Relaxed crystal structures

K2NiCoF6 (P4/mmm), relaxed in r2SCAN+U:
{"group": "P4/mmm", "cell": {"a": 5.707, "c": 4.035}, "sites": [["K", "2e", 0, 0.5, 0.5], ["Ni", "1a", 0, 0, 0], ["Co", "1c", 0.5, 0.5, 0], ["F", "1b", 0, 0, 0.5], ["F", "1d", 0.5, 0.5, 0.5], ["F", "4j", 0.2479, 0.2479, 0]]}

KCoF4 (C2/c), relaxed in r2SCAN+U:
{"group": "I2/a", "cell": {"a": 11.855, "b": 5.098, "c": 5.52, "beta": 97.74}, "sites": [["Co", "4a", 0, 0, 0], ["K", "4e", 0.25, 0.452, 0], ["F", "8f", 0.145, -0.1148, 0.0717], ["F", "8f", 0.0484, 0.2986, 0.2228]]}

CoF3 (C2221), relaxed in r2SCAN+U:
{"group": "C222_1", "cell": {"a": 4.696, "b": 8.48, "c": 4.549}, "sites": [["Co", "4b", 0, 0.1609, 0.25], ["F", "4a", 0.1551, 0, 0], ["F", "8c", 0.1885, 0.3217, 0.9958]]}

CoF3 (C2221), relaxed in r2SCANh:
{"group": "C222_1", "cell": {"a": 4.684, "b": 8.463, "c": 4.53}, "sites": [["Co", "4b", 0, 0.1605, 0.25], ["F", "4a", 0.1544, 0, 0], ["F", "8c", 0.1901, 0.3209, 0.9947]]}
